Relaxed structures from a DFT study of these cases, among others:
- the reaction Ga* + 3 F* → Ga vacancy + GaF3(g) at a top Ga atom (originally bonded to 3 F and 2 O) on fluorinated β-Ga2O3(010), with 11.6 F per nm²
- the reaction Ga* + 3 F* + 3 CH4(g) → Ga vacancy + Ga(CH3)3(g) + 3 HF(g) at a top Ga atom (originally bonded to 3 F and 2 O) on fluorinated β-Ga2O3(010), with 11.6 F per nm²
- the vacancy left by removing a top Ga atom (originally bonded to 3 F and 2 O) and 3 F on fluorinated β-Ga2O3(010), with 11.6 F per nm²
- a top Ga atom (originally bonded to 3 F and 2 O) carrying 2 CH3 (the surface has 2 F fewer) on fluorinated β-Ga2O3(010), with 11.6 F per nm²
- gaseous Ga(CH3)3
- the reaction Ga* + 3 F* + 3 Al(CH3)3(g) → Ga vacancy + Ga(CH3)3(g) + 3 AlF(CH3)2(g) at a top Ga atom (originally bonded to 3 F and 2 O) on fluorinated β-Ga2O3(010), with 11.6 F per nm²
- the reaction Ga(CH3)2* + F* + CH4(g) → Ga(CH3)3* + HF(g) at a top Ga atom (originally bonded to 3 F and 2 O) on fluorinated β-Ga2O3(010), with 11.6 F per nm²
- the reaction Ga(CH3)3* → Ga vacancy + Ga(CH3)3(g) at a top Ga atom (originally bonded to 3 F and 2 O) on fluorinated β-Ga2O3(010), with 11.6 F per nm²

They can include metastable forms and reference structures, such as a clean host or a free molecule. Learned potentials proposed many of the starting structures, and made any amorphous part.

A slab (C3F29Ga48H9O56), relaxed in r2SCAN+rVV10 with the first 48 atoms held:
145
Lattice="11.595 0 0 -2.9132 11.8541 0 0 0 30" pbc="T T F"
F 0.421 1.846 6.002
F 6.207 1.847 6.006
F 2.45 10.017 6.001
F 8.243 10.016 6
F 1.438 5.93 6.186
F 7.235 5.929 6.186
F 4.337 5.929 6.371
F 10.134 5.93 6.371
Ga 0.072 5.023 7.224
Ga 5.868 5.022 7.224
Ga 2.802 6.839 7.224
Ga 8.6 6.838 7.224
F 1.545 0.019 7.572
F 7.342 0.02 7.572
Ga 1.18 1.976 7.566
Ga 6.975 1.976 7.567
O 1.456 3.825 7.609
F 4.438 3.794 7.647
O 7.253 3.825 7.608
F 10.237 3.793 7.646
O 1.418 8.035 7.608
O 7.216 8.034 7.609
F -1.565 8.067 7.646
F 4.232 8.066 7.645
Ga 1.692 9.885 7.566
Ga 7.489 9.884 7.566
F 1.327 11.842 7.574
F 7.126 11.844 7.573
O 0.003 5.939 8.832
O 2.871 5.923 8.832
O 5.801 5.938 8.832
O 8.669 5.922 8.832
O 2.711 2.022 8.922
O 8.508 2.022 8.923
Ga 2.882 4.02 8.894
Ga 8.68 4.019 8.893
Ga -0.009 7.841 8.893
Ga 5.79 7.84 8.894
O 0.161 9.838 8.921
O 5.959 9.839 8.92
Ga 4.268 1.071 9.055
Ga 10.066 1.071 9.054
O 0.104 1.823 9.086
O 5.9 1.823 9.087
O 2.77 10.037 9.085
O 8.567 10.038 9.085
Ga -1.396 10.79 9.053
Ga 4.402 10.79 9.053
Ga -0.021 4.85 10.323
Ga 5.75 4.849 10.327
Ga 2.913 6.994 10.328
Ga 8.713 7.018 10.318
O 4.153 3.957 10.403
O 9.957 3.982 10.369
O -1.277 7.894 10.377
O 4.517 7.88 10.373
Ga 7.143 1.868 10.533
O 1.54 3.842 10.479
O 7.338 3.854 10.471
O 1.342 8.003 10.461
O 7.134 8.009 10.471
O 4.277 0.066 10.582
O 10.059 0.06 10.585
Ga 1.349 1.853 10.569
Ga 1.522 10 10.55
Ga 7.329 10.004 10.57
O -1.394 11.793 10.593
O 4.405 11.814 10.583
O 8.629 2.095 11.942
Ga 8.794 4.117 11.874
O 0.048 5.86 11.871
O 5.838 5.85 11.881
O 2.825 5.964 11.866
O 8.595 6.013 11.87
Ga -0.095 7.787 11.895
Ga 5.7 7.785 11.889
O 2.786 2.074 11.993
Ga 2.978 4.05 11.955
O 0.092 9.799 11.962
O 5.877 9.781 11.974
Ga 4.361 1.094 12.108
Ga 10.195 1.051 12.14
O 0.184 1.941 12.088
O 5.979 1.987 12.098
O 2.699 9.917 12.059
O 8.48 9.913 12.096
Ga -1.494 10.767 12.148
Ga 4.312 10.775 12.119
O 4.473 7.75 13.34
Ga 7.396 1.886 13.416
O 9.987 4.132 13.381
Ga 0.05 4.848 13.405
Ga 5.778 4.839 13.409
Ga 2.819 7.045 13.357
Ga 8.618 7.041 13.399
O -1.354 7.802 13.366
O 1.237 7.947 13.443
O 7.356 3.893 13.539
O 4.168 4.028 13.514
O 7.056 7.972 13.543
Ga 1.443 9.996 13.537
O 7.205 0.016 13.614
O 10.035 0.019 13.647
O 4.387 0.079 13.64
Ga 1.406 1.829 13.614
O 1.586 3.874 13.559
Ga 7.222 9.979 13.602
O -1.479 11.789 13.667
F 3.005 9.575 14.691
F -0.138 2.076 14.791
O 8.614 2.148 14.822
F 2.786 6.057 14.847
O 0.116 9.77 14.834
O 2.806 1.979 14.9
Ga 8.875 4.005 14.875
F 5.874 5.926 14.885
F 8.559 5.949 14.872
F 0.069 5.953 14.871
Ga -0.217 7.934 14.852
Ga 5.523 7.913 14.875
O 5.77 9.763 14.855
F 8.734 9.808 14.866
Ga 2.945 3.916 15.03
Ga 4.477 1.178 15.141
Ga 4.312 10.883 15.217
Ga 9.885 0.914 15.298
Ga -1.32 10.898 15.331
H 5.533 3.488 15.819
F 2.736 11.581 16.042
H 6.689 2.139 16.071
C 5.643 2.436 16.077
F 8.305 0.085 16.274
F -0.99 7.819 16.415
F 10.912 0.148 16.482
F 9.485 4.099 16.505
F 4.821 7.718 16.464
C 2.928 4.326 16.919
H 5.307 2.326 17.113
H 1.96 4.773 17.148
C -0.905 11.592 17.08
H 1.625 0.745 17.21
H 3.701 5.058 17.153
H 0.18 11.554 17.221
H 3.055 3.422 17.512
H -1.359 10.932 17.82

A slab (C3F29Ga48H9O56), relaxed in r2SCAN+rVV10 with the first 48 atoms held:
145
Lattice="11.595 0 0 -2.9132 11.8541 0 0 0 30" pbc="T T F"
F 0.421 1.846 6.002
F 6.207 1.847 6.006
F 2.45 10.017 6.001
F 8.243 10.016 6
F 1.438 5.93 6.186
F 7.235 5.929 6.186
F 4.337 5.929 6.371
F 10.134 5.93 6.371
Ga 0.072 5.023 7.224
Ga 5.868 5.022 7.224
Ga 2.802 6.839 7.224
Ga 8.6 6.838 7.224
F 1.545 0.019 7.572
F 7.342 0.02 7.572
Ga 1.18 1.976 7.566
Ga 6.975 1.976 7.567
O 1.456 3.825 7.609
F 4.438 3.794 7.647
O 7.253 3.825 7.608
F 10.237 3.793 7.646
O 1.418 8.035 7.608
O 7.216 8.034 7.609
F -1.565 8.067 7.646
F 4.232 8.066 7.645
Ga 1.692 9.885 7.566
Ga 7.489 9.884 7.566
F 1.327 11.842 7.574
F 7.126 11.844 7.573
O 0.003 5.939 8.832
O 2.871 5.923 8.832
O 5.801 5.938 8.832
O 8.669 5.922 8.832
O 2.711 2.022 8.922
O 8.508 2.022 8.923
Ga 2.882 4.02 8.894
Ga 8.68 4.019 8.893
Ga -0.009 7.841 8.893
Ga 5.79 7.84 8.894
O 0.161 9.838 8.921
O 5.959 9.839 8.92
Ga 4.268 1.071 9.055
Ga 10.066 1.071 9.054
O 0.104 1.823 9.086
O 5.9 1.823 9.087
O 2.77 10.037 9.085
O 8.567 10.038 9.085
Ga -1.396 10.79 9.053
Ga 4.402 10.79 9.053
Ga 5.747 4.839 10.313
Ga -0.027 4.85 10.318
Ga 2.897 7.011 10.322
Ga 8.72 7.016 10.327
O 1.532 3.85 10.45
O 4.151 3.963 10.376
O 9.957 3.967 10.358
O -1.285 7.906 10.374
O 4.512 7.891 10.363
O 1.341 8.02 10.447
Ga 1.361 1.831 10.547
O 7.33 3.84 10.46
O 7.141 8.026 10.503
Ga 1.514 10.029 10.55
O 10.046 0.049 10.591
O 4.265 0.079 10.602
Ga 7.113 1.851 10.575
Ga 7.361 10.004 10.56
O -1.417 11.767 10.613
O 4.43 11.806 10.59
Ga 8.775 4.077 11.83
O 0.045 5.902 11.838
O 2.77 2.079 11.945
Ga 2.95 4.067 11.898
O 5.878 5.862 11.855
O 2.863 5.989 11.857
O 8.63 6.007 11.886
Ga -0.073 7.812 11.89
Ga 5.653 7.759 11.865
O 0.138 1.961 12.034
O 8.576 2.079 12.047
O 0.099 9.773 11.959
O 5.853 9.771 12
O 2.748 9.896 12.028
Ga 10.145 1.08 12.121
O 5.953 1.902 12.084
Ga 4.314 1.062 12.214
O 8.484 9.963 12.154
Ga -1.443 10.802 12.233
Ga 4.295 10.839 12.154
O 10.063 4.155 13.317
O 1.621 3.941 13.44
O 4.222 4.026 13.363
O 7.423 3.953 13.384
Ga 5.81 4.832 13.381
Ga 0.114 4.936 13.392
Ga 2.862 6.945 13.432
Ga 8.693 7 13.424
O 4.539 7.664 13.414
O -1.335 7.856 13.386
Ga 1.368 1.922 13.5
O 1.299 7.89 13.456
Ga 1.553 9.932 13.527
Ga 7.099 10.013 13.469
Ga 7.123 1.887 13.617
O 7.183 7.984 13.644
O 1.493 0.008 13.711
O 10.142 0.062 13.686
O 1.385 11.829 13.671
O 4.42 11.852 13.712
Ga 8.823 4.008 14.634
F 3.126 9.606 14.665
O 2.646 2.009 14.826
F -0.163 2.297 14.751
F 5.9 2.342 14.85
Ga 3.223 3.723 14.913
F 2.845 5.842 14.868
F 6.017 5.876 14.87
F 0.046 5.991 14.884
Ga 5.66 7.856 14.896
Ga -0.212 8.079 14.882
O 5.905 9.736 14.891
O 0.291 9.818 14.867
F 8.705 5.83 14.99
Ga 2.936 0.028 15.077
O 8.665 2.289 15.086
Ga 10.074 1.093 15.226
Ga 4.457 10.829 15.296
F 8.867 0.013 16.302
F -1.221 7.807 16.298
F 3.847 4.082 16.492
F 5.108 7.712 16.543
F 11.173 0.598 16.64
H 8.356 9.491 16.709
F 3.545 11.193 16.732
C 0.015 11.802 17.014
H -0.615 10.971 17.335
H 1.037 11.605 17.34
H 2.579 0.888 17.436
H 6.897 8.894 17.547
C 7.76 9.558 17.62
Ga 7.173 11.363 17.92
H 8.386 9.222 18.448
H 9.503 1.795 18.799
C 9.424 0.784 19.198
H 8.372 0.572 19.397
H 9.975 0.731 20.136

A slab (C3F29Ga48H9O56), relaxed in r2SCAN+rVV10 with the first 48 atoms held:
145
Lattice="11.595 0 0 -2.9132 11.8541 0 0 0 30" pbc="T T F"
F 0.421 1.846 6.002
F 6.207 1.847 6.006
F 2.45 10.017 6.001
F 8.243 10.016 6
F 1.438 5.93 6.186
F 7.235 5.929 6.186
F 4.337 5.929 6.371
F 10.134 5.93 6.371
Ga 0.072 5.023 7.224
Ga 5.868 5.022 7.224
Ga 2.802 6.839 7.224
Ga 8.6 6.838 7.224
F 1.545 0.019 7.572
F 7.342 0.02 7.572
Ga 1.18 1.976 7.566
Ga 6.975 1.976 7.567
O 1.456 3.825 7.609
F 4.438 3.794 7.647
O 7.253 3.825 7.608
F 10.237 3.793 7.646
O 1.418 8.035 7.608
O 7.216 8.034 7.609
F -1.565 8.067 7.646
F 4.232 8.066 7.645
Ga 1.692 9.885 7.566
Ga 7.489 9.884 7.566
F 1.327 11.842 7.574
F 7.126 11.844 7.573
O 0.003 5.939 8.832
O 2.871 5.923 8.832
O 5.801 5.938 8.832
O 8.669 5.922 8.832
O 2.711 2.022 8.922
O 8.508 2.022 8.923
Ga 2.882 4.02 8.894
Ga 8.68 4.019 8.893
Ga -0.009 7.841 8.893
Ga 5.79 7.84 8.894
O 0.161 9.838 8.921
O 5.959 9.839 8.92
Ga 4.268 1.071 9.055
Ga 10.066 1.071 9.054
O 0.104 1.823 9.086
O 5.9 1.823 9.087
O 2.77 10.037 9.085
O 8.567 10.038 9.085
Ga -1.396 10.79 9.053
Ga 4.402 10.79 9.053
Ga 5.746 4.839 10.313
Ga -0.027 4.85 10.318
Ga 2.897 7.011 10.322
Ga 8.72 7.016 10.327
O 1.532 3.849 10.449
O 4.151 3.963 10.376
O 9.957 3.966 10.358
O -1.285 7.906 10.375
O 4.512 7.891 10.364
O 1.341 8.02 10.447
Ga 1.361 1.831 10.547
O 7.33 3.839 10.46
O 7.141 8.027 10.503
Ga 1.514 10.029 10.549
O 10.046 0.049 10.591
O 4.265 0.078 10.601
Ga 7.113 1.85 10.575
Ga 7.361 10.005 10.56
O -1.416 11.767 10.613
O 4.43 11.806 10.59
Ga 8.776 4.076 11.83
O 0.044 5.902 11.837
O 2.77 2.078 11.946
Ga 2.949 4.067 11.898
O 5.878 5.863 11.854
O 2.863 5.989 11.857
O 8.63 6.007 11.885
Ga -0.074 7.811 11.89
Ga 5.652 7.759 11.866
O 0.138 1.96 12.035
O 8.576 2.078 12.048
O 0.099 9.773 11.96
O 5.852 9.772 12
O 2.748 9.896 12.027
Ga 10.146 1.08 12.122
O 5.954 1.901 12.084
Ga 4.315 1.061 12.213
O 8.483 9.966 12.155
Ga -1.443 10.803 12.234
Ga 4.294 10.84 12.154
O 10.063 4.154 13.317
O 1.621 3.94 13.435
O 4.226 4.024 13.359
O 7.423 3.953 13.384
Ga 5.812 4.834 13.38
Ga 0.114 4.934 13.391
Ga 2.861 6.943 13.434
Ga 8.693 7.001 13.423
O 4.539 7.661 13.415
O -1.336 7.857 13.387
Ga 1.37 1.926 13.501
O 1.299 7.89 13.457
Ga 1.552 9.932 13.525
Ga 7.098 10.015 13.47
Ga 7.123 1.887 13.616
O 7.182 7.984 13.642
O 1.495 0.011 13.711
O 10.143 0.063 13.689
O 1.385 11.829 13.671
O 4.42 11.851 13.712
Ga 8.823 4.01 14.634
F 3.126 9.606 14.663
O 2.647 2.012 14.83
F -0.161 2.297 14.751
F 5.897 2.336 14.848
Ga 3.239 3.719 14.914
F 2.843 5.836 14.868
F 6.019 5.876 14.869
F 0.044 5.99 14.882
Ga 5.662 7.854 14.896
Ga -0.213 8.079 14.883
O 5.905 9.734 14.891
O 0.289 9.818 14.866
F 8.706 5.831 14.989
Ga 2.935 0.026 15.077
O 8.665 2.292 15.088
Ga 10.074 1.096 15.228
Ga 4.456 10.827 15.296
F 8.861 0.013 16.296
F -1.217 7.807 16.301
F 3.895 4.087 16.478
F 5.112 7.709 16.545
F 11.161 0.61 16.653
H 8.346 9.509 16.716
F 3.546 11.182 16.736
C 0.015 11.806 17.015
H -0.594 10.961 17.338
H 1.041 11.638 17.343
H 2.555 0.885 17.431
H 6.896 8.901 17.559
C 7.753 9.572 17.63
Ga 7.152 11.372 17.927
H 8.386 9.241 18.454
H 9.407 1.796 18.763
C 9.378 0.793 19.19
H 8.34 0.544 19.415
H 9.95 0.788 20.117

A slab (C3F29Ga48H9O56), relaxed in r2SCAN+rVV10 with the first 48 atoms held:
145
Lattice="11.595 0 0 -2.9132 11.8541 0 0 0 30" pbc="T T F"
F 0.421 1.846 6.002
F 6.207 1.847 6.006
F 2.45 10.017 6.001
F 8.243 10.016 6
F 1.438 5.93 6.186
F 7.235 5.929 6.186
F 4.337 5.929 6.371
F 10.134 5.93 6.371
Ga 0.072 5.023 7.224
Ga 5.868 5.022 7.224
Ga 2.802 6.839 7.224
Ga 8.6 6.838 7.224
F 1.545 0.019 7.572
F 7.342 0.02 7.572
Ga 1.18 1.976 7.566
Ga 6.975 1.976 7.567
O 1.456 3.825 7.609
F 4.438 3.794 7.647
O 7.253 3.825 7.608
F 10.237 3.793 7.646
O 1.418 8.035 7.608
O 7.216 8.034 7.609
F -1.565 8.067 7.646
F 4.232 8.066 7.645
Ga 1.692 9.885 7.566
Ga 7.489 9.884 7.566
F 1.327 11.842 7.574
F 7.126 11.844 7.573
O 0.003 5.939 8.832
O 2.871 5.923 8.832
O 5.801 5.938 8.832
O 8.669 5.922 8.832
O 2.711 2.022 8.922
O 8.508 2.022 8.923
Ga 2.882 4.02 8.894
Ga 8.68 4.019 8.893
Ga -0.009 7.841 8.893
Ga 5.79 7.84 8.894
O 0.161 9.838 8.921
O 5.959 9.839 8.92
Ga 4.268 1.071 9.055
Ga 10.066 1.071 9.054
O 0.104 1.823 9.086
O 5.9 1.823 9.087
O 2.77 10.037 9.085
O 8.567 10.038 9.085
Ga -1.396 10.79 9.053
Ga 4.402 10.79 9.053
Ga 5.744 4.849 10.322
Ga -0.027 4.857 10.324
Ga 2.909 7.006 10.33
Ga 8.713 7.007 10.326
O 4.145 3.969 10.4
O 9.955 3.978 10.373
O -1.286 7.894 10.379
O 4.519 7.888 10.375
Ga 7.12 1.86 10.543
O 7.329 3.849 10.481
O 1.539 3.854 10.465
O 1.333 8.003 10.464
O 7.137 8.006 10.477
O 10.063 0.05 10.578
O 4.282 0.07 10.592
Ga 1.36 1.875 10.569
Ga 1.53 10.012 10.566
Ga 7.332 9.993 10.56
O -1.392 11.817 10.566
O 4.415 11.806 10.581
Ga 8.79 4.092 11.878
O 0.028 5.875 11.872
O 5.846 5.866 11.872
O 2.846 5.992 11.879
O 8.607 5.997 11.883
Ga -0.099 7.797 11.9
Ga 5.686 7.786 11.894
O 2.789 2.069 12.018
O 8.621 2.078 11.957
Ga 2.966 4.062 11.95
O 0.078 9.774 11.971
O 5.892 9.775 11.988
Ga 10.205 1.066 12.105
O 5.978 1.945 12.108
O 0.182 1.97 12.088
O 2.725 9.831 12.061
O 8.498 9.927 12.086
Ga 4.298 10.746 12.092
Ga -1.475 10.791 12.087
Ga 4.35 1.026 12.22
Ga 7.352 1.828 13.416
O 4.227 3.987 13.445
O 9.99 4.071 13.385
Ga 0.047 4.823 13.383
Ga 5.813 4.831 13.378
Ga 2.828 7.028 13.398
Ga 8.642 7.02 13.41
O -1.342 7.814 13.395
O 4.473 7.782 13.392
O 1.616 3.926 13.459
O 7.367 3.871 13.533
O 1.262 7.968 13.514
O 7.088 7.973 13.544
O 10.082 0.05 13.632
Ga 1.459 1.923 13.59
Ga 1.456 10.045 13.567
Ga 7.236 9.998 13.563
O -1.493 11.847 13.591
O 4.355 11.804 13.601
O 1.412 11.852 13.659
F 5.923 5.925 14.848
F -0.169 2.105 14.853
O 8.473 2.088 14.902
Ga 8.847 3.962 14.867
F 0.062 5.911 14.864
F 8.575 5.914 14.877
F 2.757 5.956 14.854
Ga -0.187 7.872 14.88
Ga 5.606 7.899 14.877
O 0.137 9.732 14.948
F 2.946 9.714 14.883
O 5.886 9.767 14.903
F 8.726 9.835 14.88
O 2.522 2.159 15.101
Ga 3.212 3.897 15.051
Ga -1.28 10.813 15.082
Ga 9.949 1.051 15.201
Ga 4.417 10.81 15.177
F 9.615 4.013 16.431
F -1.003 7.741 16.418
H 4.432 0.245 16.495
F 4.877 7.71 16.453
F -1.603 11.783 16.531
F 10.106 0.111 16.636
F 4.166 11.806 16.562
C 4.089 4.298 16.744
H 4.374 5.347 16.782
H 4.976 3.669 16.851
Ga 2.389 1.63 16.987
H 0.673 3.514 17.231
C 4.031 0.694 17.406
H 3.425 4.092 17.585
H 4.801 1.342 17.824
C 0.988 2.665 17.84
H 0.117 2.023 17.988
H 0.922 11.754 18.129
H 1.301 3.037 18.816

A slab (C3F29Ga48H9O56), relaxed in r2SCAN+rVV10 with the first 48 atoms held:
145
Lattice="11.595 0 0 -2.9132 11.8541 0 0 0 30" pbc="T T F"
F 0.421 1.846 6.002
F 6.207 1.847 6.006
F 2.45 10.017 6.001
F 8.243 10.016 6
F 1.438 5.93 6.186
F 7.235 5.929 6.186
F 4.337 5.929 6.371
F 10.134 5.93 6.371
Ga 0.072 5.023 7.224
Ga 5.868 5.022 7.224
Ga 2.802 6.839 7.224
Ga 8.6 6.838 7.224
F 1.545 0.019 7.572
F 7.342 0.02 7.572
Ga 1.18 1.976 7.566
Ga 6.975 1.976 7.567
O 1.456 3.825 7.609
F 4.438 3.794 7.647
O 7.253 3.825 7.608
F 10.237 3.793 7.646
O 1.418 8.035 7.608
O 7.216 8.034 7.609
F -1.565 8.067 7.646
F 4.232 8.066 7.645
Ga 1.692 9.885 7.566
Ga 7.489 9.884 7.566
F 1.327 11.842 7.574
F 7.126 11.844 7.573
O 0.003 5.939 8.832
O 2.871 5.923 8.832
O 5.801 5.938 8.832
O 8.669 5.922 8.832
O 2.711 2.022 8.922
O 8.508 2.022 8.923
Ga 2.882 4.02 8.894
Ga 8.68 4.019 8.893
Ga -0.009 7.841 8.893
Ga 5.79 7.84 8.894
O 0.161 9.838 8.921
O 5.959 9.839 8.92
Ga 4.268 1.071 9.055
Ga 10.066 1.071 9.054
O 0.104 1.823 9.086
O 5.9 1.823 9.087
O 2.77 10.037 9.085
O 8.567 10.038 9.085
Ga -1.396 10.79 9.053
Ga 4.402 10.79 9.053
Ga 5.735 4.845 10.323
Ga -0.032 4.851 10.331
Ga 8.717 7.002 10.33
O 1.535 3.854 10.449
O 4.134 3.982 10.412
O 9.944 3.977 10.385
Ga 2.902 6.982 10.35
O -1.288 7.902 10.375
O 4.505 7.891 10.365
O 7.32 3.856 10.488
O 1.341 8 10.453
O 7.138 8.018 10.491
Ga 1.513 10.005 10.539
Ga 7.351 9.994 10.536
O 10.041 0.04 10.57
O 4.277 0.06 10.591
Ga 1.359 1.86 10.554
Ga 7.115 1.879 10.568
O -1.402 11.79 10.59
O 4.424 11.827 10.562
Ga 8.79 4.078 11.911
O 0.017 5.89 11.868
O 5.864 5.893 11.861
O 2.882 5.99 11.913
O 8.625 6.002 11.893
Ga -0.081 7.797 11.889
Ga 5.645 7.787 11.874
O 0.101 9.775 11.948
O 0.146 1.953 12.046
O 2.795 2.068 11.97
O 8.567 2.088 12.003
Ga 2.942 4.071 11.978
O 5.859 9.791 11.963
O 2.754 9.877 12.025
Ga 10.147 1.103 12.066
O 5.95 1.898 12.095
O 8.495 9.949 12.108
Ga 4.295 10.83 12.086
Ga 4.325 1.021 12.195
Ga -1.452 10.801 12.174
O 1.564 3.885 13.374
O 4.292 3.998 13.426
O 10.025 4.08 13.412
Ga 0.073 4.878 13.414
Ga 5.853 4.896 13.384
Ga 8.688 7.038 13.402
O 4.514 7.798 13.418
O -1.341 7.915 13.378
Ga 7.122 10.017 13.419
Ga 1.431 1.971 13.516
O 7.409 3.931 13.523
Ga 2.879 6.938 13.502
O 1.311 7.921 13.457
Ga 1.553 9.911 13.496
O 1.439 0.015 13.645
O 10.122 0.058 13.606
Ga 7.163 1.9 13.577
O 7.153 8.023 13.582
O 4.362 11.832 13.627
O 1.353 11.792 13.664
F 5.723 2.154 14.849
F 0.047 6.034 14.846
O 2.746 1.859 14.877
F -0.051 2.116 14.93
O 8.525 2.115 14.922
Ga 8.869 4.002 14.878
F 5.963 5.958 14.872
F 8.617 5.954 14.886
Ga 5.669 7.906 14.891
Ga -0.185 8.036 14.859
F 3.06 9.705 14.872
O 0.314 9.812 14.877
O 5.997 9.817 14.911
Ga 4.024 3.091 15.026
F 2.918 6.022 14.995
Ga -0.125 11.713 14.998
Ga 10.013 1.131 15.086
Ga 4.488 10.822 15.171
F -1.132 7.911 16.338
F 4.371 3.901 16.513
F 9.627 4.041 16.454
F 10.34 0.19 16.585
F 5.172 7.865 16.561
H 1.183 0.529 16.719
F 4.399 11.689 16.666
C -0.929 11.644 16.82
H -1.239 10.599 16.917
H 8.61 8.977 17.122
H 2.653 0.082 17.627
H 6.965 9.339 17.718
C 8.033 9.425 17.931
Ga 8.464 11.283 18.158
H 0.042 1.871 18.68
H 8.257 8.871 18.843
C -0.061 0.974 19.29
H 0.81 0.884 19.94
H 10.641 1.068 19.909

A slab (C3F29Ga48H9O56), relaxed in r2SCAN+rVV10 with the first 48 atoms held:
145
Lattice="11.595 0 0 -2.9132 11.8541 0 0 0 30" pbc="T T F"
F 0.421 1.846 6.002
F 6.207 1.847 6.006
F 2.45 10.017 6.001
F 8.243 10.016 6
F 1.438 5.93 6.186
F 7.235 5.929 6.186
F 4.337 5.929 6.371
F 10.134 5.93 6.371
Ga 0.072 5.023 7.224
Ga 5.868 5.022 7.224
Ga 2.802 6.839 7.224
Ga 8.6 6.838 7.224
F 1.545 0.019 7.572
F 7.342 0.02 7.572
Ga 1.18 1.976 7.566
Ga 6.975 1.976 7.567
O 1.456 3.825 7.609
F 4.438 3.794 7.647
O 7.253 3.825 7.608
F 10.237 3.793 7.646
O 1.418 8.035 7.608
O 7.216 8.034 7.609
F -1.565 8.067 7.646
F 4.232 8.066 7.645
Ga 1.692 9.885 7.566
Ga 7.489 9.884 7.566
F 1.327 11.842 7.574
F 7.126 11.844 7.573
O 0.003 5.939 8.832
O 2.871 5.923 8.832
O 5.801 5.938 8.832
O 8.669 5.922 8.832
O 2.711 2.022 8.922
O 8.508 2.022 8.923
Ga 2.882 4.02 8.894
Ga 8.68 4.019 8.893
Ga -0.009 7.841 8.893
Ga 5.79 7.84 8.894
O 0.161 9.838 8.921
O 5.959 9.839 8.92
Ga 4.268 1.071 9.055
Ga 10.066 1.071 9.054
O 0.104 1.823 9.086
O 5.9 1.823 9.087
O 2.77 10.037 9.085
O 8.567 10.038 9.085
Ga -1.396 10.79 9.053
Ga 4.402 10.79 9.053
Ga 5.736 4.845 10.323
Ga -0.032 4.852 10.332
Ga 2.901 6.982 10.35
Ga 8.716 7.001 10.331
O 1.534 3.855 10.448
O 4.135 3.982 10.411
O 9.943 3.98 10.385
O -1.288 7.901 10.379
O 4.504 7.89 10.363
O 7.321 3.857 10.488
O 1.34 7.998 10.455
O 7.137 8.018 10.491
Ga 1.512 10.003 10.537
Ga 7.351 9.995 10.536
O 10.043 0.041 10.573
O 4.277 0.059 10.59
Ga 1.358 1.861 10.554
Ga 7.118 1.88 10.567
O -1.402 11.791 10.588
O 4.425 11.827 10.561
Ga 8.791 4.08 11.912
O 0.018 5.889 11.87
O 5.865 5.893 11.861
O 2.882 5.988 11.912
O 8.627 6.006 11.898
Ga -0.083 7.796 11.897
Ga 5.644 7.786 11.87
O 0.101 9.773 11.948
O 0.145 1.956 12.045
O 2.796 2.068 11.969
O 8.568 2.088 12.003
Ga 2.944 4.069 11.979
O 5.86 9.791 11.961
O 2.755 9.875 12.021
Ga 10.147 1.102 12.072
O 5.953 1.901 12.092
O 8.495 9.947 12.109
Ga 4.295 10.829 12.085
Ga 4.329 1.026 12.189
Ga -1.452 10.799 12.168
O 1.568 3.88 13.374
O 4.296 3.994 13.425
O 10.025 4.077 13.412
Ga 0.074 4.871 13.412
Ga 5.854 4.898 13.386
Ga 8.691 7.041 13.409
O 4.514 7.798 13.412
O -1.334 7.914 13.403
Ga 7.118 10.019 13.419
Ga 1.429 1.97 13.515
O 7.41 3.934 13.523
Ga 2.881 6.936 13.501
O 1.316 7.923 13.464
Ga 1.553 9.913 13.493
O 1.447 0.02 13.631
O 10.128 0.057 13.616
Ga 7.166 1.9 13.576
O 7.157 8.028 13.591
O 4.362 11.832 13.624
O 1.363 11.797 13.658
F 5.726 2.151 14.845
F 0.058 6.018 14.841
O 2.75 1.852 14.881
F -0.048 2.104 14.93
O 8.527 2.115 14.919
Ga 8.869 4.001 14.88
F 5.967 5.964 14.872
F 8.623 5.958 14.892
Ga 5.661 7.911 14.89
Ga -0.156 8.031 14.873
F 3.052 9.703 14.865
O 0.307 9.825 14.866
O 5.986 9.82 14.909
Ga 4.03 3.088 15.026
F 2.928 6.009 14.987
Ga -0.113 11.722 14.98
Ga 10.011 1.128 15.103
Ga 4.477 10.823 15.17
H -1.965 11.203 16.25
F -0.966 7.877 16.421
F 4.381 3.901 16.509
F 9.623 4.041 16.456
F 5.101 7.868 16.541
H 8.353 9.033 16.512
F 10.299 0.204 16.617
C -1.058 11.568 16.749
F 4.354 11.696 16.659
H 1.752 0.693 17.207
H -0.587 10.804 17.365
C 8.051 9.226 17.543
H 6.977 9.064 17.645
Ga 8.481 11.037 18.028
H 8.592 8.517 18.169
H -0.02 1.506 18.968
C -0.107 0.515 19.412
H 10.58 0.479 20.016
H 0.752 0.336 20.058
